Relaxed structures from a DFT study of one Ar atom in hydrogenated amorphous silicon, with 10% H (modelled as H12Si108)

They can include metastable forms, forms that only their symmetry keeps from distorting, and reference structures, such as a clean host or a free molecule. Many lattices were held, and may come from another functional. Learned potentials proposed many of the starting structures, and made any amorphous part.

A cell of the film with one added Ar (1 Ar, 12 H and 108 Si atoms), relaxed in r2SCAN+rVV10:
121
Lattice="12.8895 0.1706 -0.2173 0.1676 13.565 -0.2378 -0.2162 -0.2357 13.3633" pbc="T T T"
H 11.979 3.518 -0.233
Si 12.381 2.087 -0.139
Si 4.008 8.972 0.136
Si 11.507 10.661 0.197
Si 4.783 13.235 0.185
Si 6.184 6.149 0.368
Si 8.437 5.28 0.545
H 10.966 7.031 0.487
Si 9.518 7.337 0.616
Si 0.885 11.084 0.699
H 11.269 13.475 1.04
Si 3.162 3.376 1.22
H 1.848 4.091 1.233
Si 7.226 9.924 1.189
Si 8.553 13.32 1.216
Si 6.552 12.131 1.328
Si 5.705 8.177 1.506
Si 7.13 1.82 1.727
Si 11.987 0.987 1.85
Si 4.783 4.968 1.814
Si 2.766 10.024 1.85
Ar 0.199 7.32 1.887
Si 3.171 13.393 1.903
Si 0.947 12.863 2.17
Si 8.194 3.781 2.336
Si 9.094 9.028 2.268
Si 10.882 10.54 2.519
H 10.843 6.493 2.926
Si 3.377 1.868 3.017
H 12.803 4.67 3.235
Si 9.667 12.583 3.163
Si 3.572 6.201 3.337
Si 3.886 11.664 3.276
Si 6.434 4.742 3.517
Si 2.623 8.28 3.481
Si 6.012 12.58 3.537
Si 5.607 1.43 3.596
Si 10.704 1.041 3.764
Si 4.988 8.146 3.774
Si 9.375 2.885 4.136
Si 10.514 6.729 4.362
Si 8.654 8.154 4.394
Si 12.417 10.378 4.392
Si 0.673 12.282 4.468
Si 6.709 6.86 4.632
Si 7.975 12.01 4.721
Si 0.431 4.616 4.853
Si 2.744 4.723 5.041
Si 2.733 2.316 5.234
Si 5.928 3.196 5.2
Si 1.11 8.424 5.273
Si 2.839 12.022 5.302
Si 10.104 4.69 5.388
Si 12.163 0.695 5.471
Si 12.524 6.831 5.514
Si 7.915 2.186 5.833
Si 8.63 10.043 5.852
Si 0.503 2.55 5.984
H 11.25 4.217 6.227
Si 10.943 10.701 6.198
Si 7.574 0.044 6.65
Si 3.369 0.485 6.687
Si 6.759 6.301 6.886
Si 3.329 10.416 6.933
Si 11.375 12.943 6.894
Si 3.255 5.651 7.128
Si 2.764 8.114 7.06
Si 5.303 4.492 7.151
Si 8.815 5.252 7.19
Si 5.454 -0.039 7.692
Si 12.09 7.305 7.815
Si 8.358 3.121 7.887
Si 12.12 9.652 7.915
Si 7.375 10.08 7.907
Si 5.276 11.262 8.057
Si 9.421 13.342 8.054
Si 1.289 10.698 8.209
Si 0.81 2.896 8.302
Si 1.92 0.85 8.649
Si 6.652 7.934 8.587
Si 0.351 12.784 8.567
Si 10.16 6.268 8.749
Si 6.295 3.34 8.952
Si 2.125 4.718 9.053
Si 9.767 1.881 9.212
Si 8.954 11.321 9.275
Si 2.57 7.991 9.455
Si 11.862 2.972 9.596
Si 5.504 1.211 9.685
Si 0.782 6.526 9.664
Si 8.265 6.941 9.927
Si 11.113 10.46 9.894
Si 4.852 7.626 10.097
Si 2.196 10.118 10.241
Si 4.339 11.014 10.22
Si 7.2 4.874 10.484
Si 12.324 12.481 10.451
Si 3.284 1.005 10.613
Si 10.88 4.941 10.575
H 12.538 2.202 10.693
Si 3.337 4.573 11.205
Si 6.96 0.52 11.434
Si 8.977 1.77 11.375
Si 12.278 6.742 11.351
Si 8.082 11.867 11.367
Si 5.315 5.778 11.451
Si 5.097 9.372 11.612
Si 3.414 12.601 11.577
Si 11.042 8.872 11.688
Si 8.953 4.09 11.838
Si 8.832 8.11 11.883
Si 1.317 11.543 11.911
Si 10.811 0.405 11.974
H 2.373 5.342 12.062
Si 7.283 9.819 12.249
Si 3.629 2.552 12.376
H 0.17 6.212 12.781
Si 9.846 12.323 12.894
H 2.84 7.666 13.049
H 0.73 1.56 13.119
Si 5.59 1.393 13.162

A cell of the film with one added Ar (1 Ar, 12 H and 108 Si atoms), relaxed in r2SCAN+rVV10:
121
Lattice="12.8895 0.1706 -0.2173 0.1676 13.565 -0.2378 -0.2162 -0.2357 13.3633" pbc="T T T"
Si 3.978 8.97 0.119
Si 11.486 10.658 0.198
Si 4.761 13.241 0.184
Si 6.177 6.171 0.374
Si 8.439 5.328 0.563
H 11.009 7.235 0.618
Si 9.524 7.4 0.66
Si 0.86 11.083 0.683
H 11.268 13.497 1.014
Si 3.151 3.36 1.216
H 1.839 4.078 1.23
Si 7.178 9.941 1.196
Si 8.54 13.334 1.208
Ar 11.643 4.7 1.288
Si 6.533 12.151 1.325
Si 5.661 8.189 1.514
Si 7.106 1.83 1.724
Si 12.016 0.992 1.809
Si 4.775 4.955 1.804
Si 2.718 10.004 1.832
Si 3.155 13.379 1.908
Si 0.934 12.839 2.183
Si 8.152 3.802 2.328
Si 9.041 9.074 2.293
Si 10.859 10.552 2.521
Si 3.361 1.858 3.019
H 10.98 6.733 2.977
Si 9.668 12.613 3.152
Si 3.527 6.167 3.311
Si 3.869 11.638 3.271
H 12.87 4.744 3.358
Si 2.485 8.207 3.402
Si 6.403 4.751 3.529
Si 5.996 12.581 3.538
Si 5.59 1.431 3.603
Si 10.717 1.08 3.723
Si 4.888 8.155 3.766
Si 9.352 2.899 4.108
Si 10.512 6.801 4.391
Si 8.604 8.175 4.406
Si 12.395 10.378 4.397
Si 0.661 12.276 4.479
Si 6.644 6.881 4.63
Si 7.972 12.034 4.715
Si 0.452 4.659 4.974
Si 2.762 4.728 5.08
Si 2.723 2.319 5.236
Si 5.919 3.196 5.211
Si 10.088 4.722 5.329
Si 1.076 8.416 5.269
Si 2.832 12.019 5.299
Si 12.147 0.708 5.457
Si 12.493 6.854 5.609
Si 7.919 2.198 5.827
Si 8.604 10.065 5.855
Si 0.503 2.55 6.008
H 11.248 4.232 6.139
Si 10.921 10.7 6.201
Si 7.57 0.059 6.649
Si 3.364 0.485 6.685
Si 6.771 6.31 6.886
Si 3.321 10.415 6.928
Si 11.358 12.95 6.88
Si 2.763 8.112 7.046
Si 5.325 4.497 7.173
Si 8.844 5.275 7.176
Si 3.285 5.66 7.155
Si 5.451 -0.036 7.689
Si 8.373 3.142 7.873
Si 12.087 7.319 7.891
Si 12.104 9.656 7.919
Si 7.362 10.089 7.912
Si 5.265 11.265 8.056
Si 9.413 13.354 8.057
Si 1.28 10.693 8.199
Si 0.822 2.893 8.316
Si 0.344 12.78 8.545
Si 6.663 7.934 8.596
Si 1.92 0.842 8.651
Si 10.165 6.258 8.79
Si 6.318 3.341 8.961
Si 2.126 4.724 9.066
Si 9.764 1.896 9.211
Si 8.94 11.33 9.276
Si 2.572 7.992 9.447
Si 11.868 2.962 9.597
Si 5.513 1.211 9.685
Si 0.793 6.529 9.719
Si 11.091 10.447 9.885
Si 8.263 6.936 9.953
Si 4.853 7.626 10.094
Si 2.19 10.115 10.232
Si 4.33 11.018 10.217
Si 12.305 12.448 10.415
Si 7.206 4.869 10.507
Si 3.287 1 10.61
H 12.549 2.132 10.643
Si 10.905 4.931 10.618
Si 3.335 4.576 11.212
Si 6.964 0.526 11.441
Si 8.989 1.78 11.386
Si 12.287 6.756 11.414
Si 8.066 11.867 11.369
Si 5.313 5.78 11.457
Si 5.082 9.374 11.608
Si 3.399 12.598 11.575
Si 11.027 8.877 11.69
Si 10.8 0.361 11.931
Si 8.961 4.1 11.868
Si 8.821 8.121 11.905
Si 1.298 11.538 11.893
H 2.371 5.339 12.074
Si 7.262 9.826 12.258
Si 3.619 2.55 12.369
H 12.382 3.049 12.806
H 0.13 6.292 12.9
Si 9.832 12.314 12.891
H 0.879 0.928 13.034
H 2.827 7.656 13.021
Si 12.385 1.602 13.095
Si 5.575 1.395 13.157

A cell of the film with one added Ar (1 Ar, 12 H and 108 Si atoms), relaxed in r2SCAN+rVV10:
121
Lattice="12.8895 0.1706 -0.2173 0.1676 13.565 -0.2378 -0.2162 -0.2357 13.3633" pbc="T T T"
Si 12.432 2.006 -0.134
H 12.034 3.442 -0.103
Si 3.792 8.492 -0.053
Si 11.423 10.73 0.147
Si 4.821 13.302 0.238
Si 6.239 6.206 0.334
Si 8.515 5.359 0.526
H 11.086 7.228 0.605
Si 9.599 7.413 0.631
Si 0.836 10.902 0.622
Si 1.618 8.679 0.94
H 11.347 13.338 1.021
H 1.883 4.249 1.148
Si 3.175 3.499 1.179
Si 7.127 9.929 1.203
Si 8.571 13.389 1.226
Si 6.588 12.18 1.357
Si 5.572 8.175 1.501
Si 7.173 1.919 1.672
Si 12.12 0.804 1.811
Si 4.851 5.002 1.791
Si 3.166 13.556 1.915
Ar 3.883 10.659 2.093
Si 1.068 12.645 2.174
Si 8.265 3.849 2.302
Si 9.044 9.082 2.253
Si 10.859 10.571 2.482
H 10.978 6.655 2.933
Si 3.35 2.034 3.011
Si 2.242 7.99 3.109
Si 9.741 12.647 3.147
H 12.794 4.693 3.273
Si 3.57 6.139 3.336
Si 5.639 1.63 3.534
Si 6.51 4.806 3.488
Si 6.304 12.818 3.574
Si 10.815 1.067 3.699
Si 4.797 8.135 3.77
Si 4.113 12.647 3.813
Si 9.434 2.886 4.079
Si 10.511 6.78 4.348
Si 8.632 8.194 4.369
Si 12.398 10.34 4.367
Si 0.698 12.229 4.484
Si 6.655 6.942 4.553
Si 8.141 12.113 4.801
Si 0.425 4.627 4.891
Si 2.739 4.727 5.056
Si 1.059 8.341 5.118
Si 6.008 3.283 5.184
Si 2.729 2.349 5.267
Si 10.102 4.718 5.327
Si 12.197 0.682 5.456
Si 2.774 12.109 5.537
Si 12.483 6.828 5.574
Si 7.973 2.216 5.804
Si 8.64 10.063 5.848
Si 0.497 2.549 6.007
H 11.248 4.247 6.169
Si 10.954 10.702 6.192
Si 7.597 0.112 6.712
Si 3.347 0.581 6.815
Si 6.781 6.349 6.81
Si 2.751 8.103 6.927
Si 11.375 12.953 6.88
Si 3.376 10.391 6.976
Si 5.335 4.545 7.133
Si 8.833 5.299 7.143
Si 3.27 5.667 7.115
Si 5.455 -0.037 7.722
Si 8.394 3.163 7.857
Si 12.094 7.325 7.862
Si 12.126 9.667 7.916
Si 7.403 10.102 7.91
Si 5.301 11.261 8.117
Si 9.449 13.379 8.088
Si 1.293 10.714 8.181
Si 0.796 2.931 8.319
Si 6.68 7.943 8.545
Si 0.349 12.799 8.563
Si 1.888 0.901 8.738
Si 10.152 6.297 8.743
Si 6.32 3.357 8.918
Si 2.134 4.742 9.038
Si 9.785 1.928 9.213
Si 8.963 11.345 9.291
Si 2.569 8.005 9.362
Si 11.866 3.009 9.615
Si 5.499 1.24 9.692
Si 0.796 6.543 9.705
Si 8.26 6.957 9.931
Si 11.124 10.478 9.898
Si 4.859 7.606 10.001
Si 2.201 10.12 10.206
Si 4.341 10.997 10.279
Si 12.33 12.499 10.448
Si 7.215 4.88 10.464
Si 10.881 4.973 10.56
Si 3.284 0.984 10.663
H 12.537 2.242 10.716
Si 3.356 4.552 11.163
Si 6.961 0.543 11.42
Si 8.981 1.802 11.369
Si 5.325 5.78 11.417
Si 12.271 6.749 11.4
Si 8.006 11.866 11.357
Si 5.004 9.264 11.614
Si 11.03 8.895 11.691
Si 3.42 12.579 11.65
Si 8.971 4.123 11.826
Si 8.818 8.143 11.89
Si 1.303 11.506 11.898
Si 10.794 0.413 11.964
H 2.342 5.257 12.012
Si 7.19 9.803 12.257
Si 3.639 2.56 12.372
H 3.441 6.926 12.648
H 0.055 6.166 12.875
Si 9.772 12.345 12.859
H 0.758 1.495 13.033
Si 5.607 1.442 13.144

A cell of the film with one added Ar (1 Ar, 12 H and 108 Si atoms), relaxed in r2SCAN+rVV10:
121
Lattice="12.8895 0.1706 -0.2173 0.1676 13.565 -0.2378 -0.2162 -0.2357 13.3633" pbc="T T T"
Si 12.474 2.027 -0.115
H 12.083 3.464 -0.07
Si 3.743 8.434 -0.107
Si 11.406 10.749 0.16
Si 6.156 6.159 0.37
Si 8.461 5.369 0.555
H 11.034 7.203 0.598
Si 9.552 7.423 0.632
Si 0.822 10.922 0.628
Ar 3.933 11.129 0.77
Si 1.632 8.727 0.987
H 11.478 13.372 1.023
Si 3.169 3.186 1.221
Si 7.117 9.962 1.187
H 1.849 3.887 1.256
Si 8.658 13.443 1.292
Si 5.526 8.211 1.445
Si 6.693 12.252 1.406
Si 7.205 1.953 1.737
Si 4.754 4.877 1.794
Si 12.231 0.838 1.857
Si 9.027 9.105 2.253
Si 1.012 12.543 2.28
Si 8.258 3.908 2.374
Si 10.869 10.58 2.506
H 10.953 6.68 2.938
Si 3.407 1.661 3.048
Si 3.119 12.948 3.022
Si 2.294 8.087 3.151
Si 9.796 12.671 3.191
H 12.773 4.715 3.278
Si 3.498 6.117 3.28
Si 6.45 4.855 3.496
Si 5.67 1.559 3.586
Si 6.091 12.785 3.622
Si 10.864 1.097 3.714
Si 4.726 8.164 3.672
Si 4.385 11.244 3.885
Si 9.464 2.91 4.109
Si 10.491 6.81 4.354
Si 8.602 8.224 4.375
Si 12.384 10.324 4.427
Si 6.597 7.006 4.543
Si 0.683 12.214 4.598
Si 8.081 12.137 4.713
Si 0.407 4.646 4.897
Si 2.719 4.741 5.036
Si 2.763 2.362 5.226
Si 5.989 3.297 5.179
Si 1.065 8.357 5.151
Si 10.123 4.745 5.349
Si 12.209 0.709 5.501
Si 2.901 12.228 5.452
Si 12.469 6.85 5.576
Si 7.967 2.238 5.801
Si 8.6 10.116 5.828
Si 0.526 2.563 5.999
H 11.255 4.308 6.228
Si 10.904 10.719 6.208
Si 7.593 0.117 6.661
Si 3.375 0.645 6.808
Si 6.753 6.375 6.791
Si 11.355 12.969 6.896
Si 2.74 8.155 6.954
Si 3.291 10.484 6.996
Si 5.316 4.563 7.129
Si 8.81 5.328 7.127
Si 3.253 5.693 7.108
Si 5.467 -0.012 7.703
Si 8.389 3.192 7.847
Si 12.063 7.347 7.867
Si 12.062 9.691 7.941
Si 7.379 10.127 7.902
Si 5.276 11.293 8.097
Si 9.417 13.405 8.076
Si 1.221 10.737 8.209
Si 0.79 2.961 8.314
Si 6.663 7.957 8.533
Si 0.339 12.843 8.566
Si 1.899 0.936 8.696
Si 10.124 6.306 8.746
Si 6.329 3.396 8.911
Si 2.114 4.769 9.041
Si 9.777 1.951 9.198
Si 8.929 11.389 9.3
Si 2.542 8.034 9.386
Si 11.858 3.031 9.611
Si 5.526 1.282 9.656
Si 0.77 6.568 9.703
Si 8.234 6.97 9.93
Si 11.113 10.533 9.935
Si 4.834 7.576 9.964
Si 2.155 10.15 10.224
Si 4.304 10.987 10.247
Si 7.194 4.896 10.486
Si 12.357 12.553 10.472
Si 3.325 1.033 10.583
Si 10.861 4.991 10.572
H 12.522 2.254 10.709
Si 3.297 4.562 11.186
Si 6.979 0.603 11.393
Si 9.024 1.84 11.375
Si 5.285 5.772 11.429
Si 12.255 6.779 11.402
Si 7.991 11.875 11.397
Si 4.971 9.225 11.567
Si 3.538 12.675 11.594
Si 11.006 8.922 11.7
Si 8.951 4.151 11.854
Si 8.798 8.155 11.884
Si 1.354 11.594 11.936
Si 10.81 0.448 11.991
H 2.278 5.264 12.026
Si 7.153 9.793 12.242
Si 3.611 2.546 12.348
H 3.386 6.84 12.668
H 0.047 6.21 12.878
Si 9.769 12.38 12.886
H 0.77 1.507 12.961
Si 5.361 13.154 13.024
Si 5.776 1.808 13.08

A cell of the film with one added Ar (1 Ar, 12 H and 108 Si atoms), relaxed in r2SCAN+rVV10:
121
Lattice="12.8895 0.1706 -0.2173 0.1676 13.565 -0.2378 -0.2162 -0.2357 13.3633" pbc="T T T"
H 12.382 3.468 -0.131
Si 3.865 8.672 -0.113
Si 11.449 10.725 0.143
Si 4.915 13.126 0.217
Si 11.575 2.282 0.259
Si 6.208 6.174 0.362
Si 8.483 5.313 0.542
H 11.092 7.103 0.579
Si 9.615 7.35 0.622
Si 0.831 11.03 0.608
H 10.266 2.783 0.781
Si 1.808 8.962 0.981
H 11.519 13.322 1.109
Si 7.264 9.934 1.164
Si 3.316 3.22 1.31
Si 8.651 13.357 1.286
H 1.94 3.811 1.358
Si 5.641 8.274 1.364
Si 6.682 12.14 1.423
Si 7.208 1.836 1.764
Si 12.213 0.852 1.937
Si 4.802 5.012 1.884
Si 3.439 12.885 2.044
Si 9.131 9.037 2.25
Si 1.157 12.661 2.209
Si 8.234 3.836 2.355
Si 10.931 10.542 2.49
H 11.034 6.633 2.935
Si 3.49 1.541 3.02
Si 2.157 8.072 3.065
Si 9.809 12.593 3.189
H 12.799 4.656 3.3
Si 3.478 6.25 3.337
Si 6.469 4.847 3.549
Si 4.845 8.393 3.581
Si 5.726 1.42 3.656
Si 4.338 11.276 3.655
Si 6.227 12.592 3.678
Si 10.858 1.005 3.79
Si 9.476 2.855 4.092
Si 10.559 6.744 4.349
Si 8.7 8.185 4.379
Si 12.447 10.344 4.389
Si 0.798 12.192 4.504
Si 6.639 7.068 4.563
Si 8.18 12.038 4.785
Si 0.456 4.596 4.91
Si 2.775 4.679 5.018
Si 1.075 8.351 5.144
Si 2.813 2.24 5.182
Si 6.003 3.243 5.195
Si 10.15 4.687 5.329
Si 2.965 11.979 5.38
Si 12.292 0.633 5.506
Si 12.526 6.807 5.585
Si 7.997 2.205 5.799
Si 8.727 10.037 5.874
Si 0.598 2.509 6.008
H 11.287 4.235 6.192
Si 11.022 10.685 6.227
Si 7.671 0.078 6.669
Si 3.44 0.479 6.724
Si 6.786 6.364 6.801
Si 2.793 8.078 6.935
Si 11.457 12.927 6.926
Si 3.365 10.39 7.005
Si 5.372 4.524 7.14
Si 8.856 5.308 7.114
Si 3.293 5.616 7.108
Si 5.535 -0.059 7.683
Si 8.432 3.168 7.837
Si 12.141 7.299 7.882
Si 7.465 10.08 7.913
Si 12.172 9.644 7.955
Si 5.362 11.238 8.048
Si 9.505 13.375 8.07
Si 1.324 10.683 8.239
Si 0.886 2.86 8.333
Si 6.731 7.931 8.555
Si 0.414 12.785 8.614
Si 2.007 0.828 8.702
Si 10.192 6.258 8.741
Si 6.374 3.351 8.923
Si 2.183 4.694 9.06
Si 9.833 1.932 9.175
Si 9.021 11.348 9.285
Si 2.617 7.951 9.365
Si 11.927 2.972 9.624
Si 5.574 1.215 9.657
Si 0.841 6.496 9.719
Si 8.309 6.933 9.926
Si 11.175 10.501 9.926
Si 4.91 7.591 10.002
Si 2.275 10.059 10.226
Si 4.408 10.982 10.19
Si 7.247 4.874 10.476
Si 12.394 12.531 10.512
Si 3.409 0.98 10.65
Si 10.92 4.94 10.576
H 12.541 2.184 10.738
Si 3.42 4.532 11.197
Si 8.973 1.778 11.297
Si 8.067 11.862 11.346
Si 6.989 0.505 11.408
Si 5.36 5.784 11.43
Si 12.315 6.736 11.408
Si 5.104 9.303 11.547
Si 3.527 12.537 11.593
Si 11.074 8.885 11.691
Si 8.98 4.085 11.835
Si 8.872 8.112 11.88
Si 1.397 11.483 11.874
Si 10.773 0.448 12.01
H 2.403 5.202 12.072
Si 7.28 9.801 12.22
Si 3.821 2.556 12.404
H 3.434 7.088 12.634
H 0.114 6.187 12.89
Si 9.792 12.343 12.876
Ar 1.161 0.995 13.05
Si 5.689 1.33 13.201

A cell of the film with one added Ar (1 Ar, 12 H and 108 Si atoms), relaxed in r2SCAN+rVV10:
121
Lattice="12.8895 0.1706 -0.2173 0.1676 13.565 -0.2378 -0.2162 -0.2357 13.3633" pbc="T T T"
H 12.02 3.523 -0.216
Si 12.4 2.086 -0.125
Si 3.995 8.957 0.101
Si 11.506 10.691 0.209
Si 4.782 13.234 0.186
Si 6.205 6.166 0.375
Si 8.479 5.32 0.592
H 11.065 7.144 0.637
Si 9.585 7.372 0.675
Si 0.882 11.094 0.69
H 11.271 13.485 1.056
Si 3.167 3.376 1.194
H 1.861 4.103 1.22
Si 7.194 9.938 1.207
Si 8.545 13.346 1.229
Si 6.548 12.151 1.341
Si 5.674 8.185 1.508
Si 7.104 1.839 1.738
Si 4.799 4.959 1.808
Si 2.737 9.989 1.812
Si 11.996 0.992 1.864
Si 3.177 13.373 1.903
Si 0.95 12.861 2.176
Si 8.185 3.792 2.343
Si 9.082 9.079 2.269
Si 10.87 10.571 2.52
H 11.02 6.671 2.943
Si 3.368 1.864 2.989
Si 3.892 11.612 3.244
Si 9.66 12.609 3.174
H 12.867 4.739 3.285
Si 3.553 6.158 3.332
Si 2.501 8.198 3.397
Si 6.439 4.768 3.529
Si 5.59 1.47 3.634
Si 5.996 12.601 3.55
Si 10.71 1.057 3.774
Si 4.903 8.16 3.76
Si 9.36 2.887 4.133
Si 10.544 6.783 4.355
Si 8.656 8.192 4.377
Si 12.385 10.376 4.394
Si 0.653 12.266 4.466
Si 6.698 6.921 4.583
Si 7.968 12.036 4.731
Si 0.477 4.646 4.913
Si 2.802 4.694 5.097
Si 2.678 2.25 5.186
Si 5.925 3.269 5.246
Si 10.123 4.721 5.321
Si 1.074 8.422 5.253
Si 2.817 11.912 5.255
Si 12.164 0.697 5.484
Si 12.517 6.839 5.587
Si 7.907 2.208 5.84
Si 8.617 10.065 5.859
Si 0.485 2.564 6.015
H 11.278 4.232 6.138
Si 10.921 10.711 6.204
Si 3.292 0.339 6.623
Si 7.549 0.066 6.66
Si 6.911 6.459 6.85
Si 3.326 10.384 6.931
Si 11.342 12.952 6.892
Si 2.742 8.109 7.041
Si 5.485 4.712 7.202
Si 8.909 5.305 7.172
Si 3.311 5.721 7.165
Si 5.418 -0.055 7.68
Si 8.462 3.159 7.853
Si 12.093 7.343 7.876
Si 12.103 9.677 7.928
Si 7.393 10.119 7.928
Ar 3.724 2.801 7.989
Si 5.277 11.254 8.053
Si 9.403 13.375 8.067
Si 1.284 10.694 8.207
Si 0.749 2.899 8.354
Si 6.713 7.982 8.622
Si 0.292 12.749 8.583
Si 1.833 0.783 8.654
Si 10.199 6.276 8.808
Si 6.456 3.401 8.971
Si 2.034 4.801 9.092
Si 9.78 1.898 9.25
Si 8.956 11.358 9.294
Si 2.589 8.006 9.45
Si 5.576 1.215 9.687
Si 11.855 2.979 9.665
Si 0.764 6.608 9.746
Si 11.102 10.473 9.914
Si 8.304 6.965 9.971
Si 4.877 7.622 10.085
Si 2.208 10.131 10.237
Si 4.352 11.018 10.218
Si 7.265 4.903 10.543
Si 12.307 12.481 10.478
Si 3.305 0.978 10.589
Si 10.916 4.963 10.648
H 12.569 2.216 10.742
Si 3.321 4.597 11.206
Si 8.976 1.794 11.407
Si 12.286 6.792 11.45
Si 8.092 11.872 11.395
Si 6.972 0.519 11.467
Si 5.328 5.773 11.451
Si 5.108 9.37 11.602
Si 3.423 12.597 11.579
Si 11.039 8.905 11.717
Si 8.995 4.111 11.905
Si 8.85 8.123 11.935
Si 1.318 11.551 11.906
Si 10.81 0.422 11.991
H 2.399 5.362 12.111
Si 3.616 2.551 12.344
Si 7.284 9.824 12.271
H 0.159 6.326 12.916
Si 9.848 12.347 12.918
H 2.855 7.637 12.995
H 0.747 1.535 13.135
Si 5.573 1.403 13.164

A cell of the film with one added Ar (1 Ar, 12 H and 108 Si atoms), relaxed in r2SCAN+rVV10:
121
Lattice="12.8895 0.1706 -0.2173 0.1676 13.565 -0.2378 -0.2162 -0.2357 13.3633" pbc="T T T"
H 11.991 3.523 -0.226
Si 12.4 2.092 -0.148
Si 4.019 9.042 0.187
Si 11.508 10.642 0.191
Si 4.787 13.217 0.158
Si 6.281 6.155 0.475
Si 8.536 5.287 0.575
H 11.099 7.153 0.62
Si 9.616 7.353 0.664
Si 0.877 11.069 0.685
H 11.305 13.471 1.025
Si 3.188 3.333 1.223
Si 7.256 9.918 1.235
Si 8.57 13.307 1.207
H 1.888 4.073 1.251
Si 6.566 12.119 1.303
Si 5.705 8.193 1.54
Si 7.159 1.806 1.7
Si 12.024 0.984 1.84
Si 4.838 4.91 1.804
Si 2.717 10.007 1.886
Si 3.18 13.333 1.878
Si 0.954 12.834 2.167
Si 8.236 3.759 2.326
Si 9.112 9.024 2.307
Si 10.901 10.524 2.522
Si 3.384 1.803 2.995
H 10.922 6.576 2.956
H 12.551 4.613 3.229
Si 3.559 6.162 3.239
Si 9.68 12.567 3.154
Si 3.881 11.634 3.294
Si 2.507 8.19 3.417
Si 5.623 1.366 3.534
Si 6.476 4.725 3.503
Si 6.023 12.535 3.516
Si 10.726 1.019 3.74
Si 4.91 8.136 3.784
Si 9.411 2.862 4.126
Si 10.506 6.741 4.382
Si 8.631 8.146 4.413
Si 12.427 10.341 4.397
Si 0.682 12.244 4.466
Si 6.671 6.86 4.625
Si 7.986 11.992 4.713
Si 0.309 4.562 4.791
Si 2.616 4.641 4.816
Si 6.008 3.092 5.087
Si 2.688 2.261 5.191
Si 1.093 8.365 5.284
Si 2.843 12.005 5.32
Si 10.08 4.692 5.381
Si 12.159 0.65 5.458
Si 12.506 6.789 5.556
Si 7.978 2.14 5.825
Si 8.63 10.034 5.86
Si 0.466 2.515 5.958
H 11.214 4.231 6.245
Si 10.945 10.68 6.197
Si 7.578 0.016 6.646
Si 3.359 0.482 6.686
Si 5.264 4.309 6.933
Si 3.107 5.445 6.913
Si 6.701 6.274 6.87
Si 3.328 10.355 6.918
Si 11.366 12.924 6.891
Si 2.786 8.026 7.069
Si 8.786 5.261 7.188
Si 5.447 -0.062 7.67
Si 8.396 3.107 7.868
Si 12.099 7.29 7.86
Si 12.123 9.637 7.915
Si 7.397 10.09 7.923
Si 5.272 11.24 8.04
Si 9.418 13.326 8.058
Si 1.29 10.682 8.188
Si 0.723 2.857 8.283
Si 1.903 0.855 8.638
Si 0.352 12.77 8.552
Si 6.665 7.983 8.651
Si 10.147 6.25 8.767
Si 6.317 3.275 8.872
Si 2.022 4.652 9.046
Ar 4.689 5.806 9.005
Si 9.755 1.855 9.23
Si 8.968 11.32 9.283
Si 2.637 8.031 9.538
Si 11.833 2.939 9.613
Si 5.515 1.181 9.663
Si 0.823 6.548 9.708
Si 11.117 10.451 9.892
Si 8.243 6.895 9.962
Si 2.189 10.158 10.233
Si 4.315 11.095 10.202
Si 4.939 7.907 10.415
Si 12.316 12.482 10.438
Si 7.114 4.837 10.53
Si 3.283 1.066 10.588
Si 10.876 4.923 10.583
H 12.557 2.187 10.691
Si 3.288 4.624 11.325
Si 6.959 0.499 11.426
Si 8.963 1.765 11.391
Si 12.279 6.731 11.384
Si 8.131 11.874 11.383
Si 5.316 5.893 11.648
Si 3.372 12.675 11.553
Si 11.036 8.86 11.679
Si 8.933 4.09 11.83
Si 5.116 9.682 11.805
Si 8.837 8.076 11.912
Si 1.304 11.569 11.907
Si 10.821 0.417 11.966
H 2.226 5.261 12.171
Si 7.355 9.85 12.31
Si 3.66 2.569 12.38
H 0.105 6.251 12.875
Si 9.887 12.332 12.904
H 2.891 7.765 12.971
H 0.748 1.577 13.102
Si 5.602 1.377 13.151
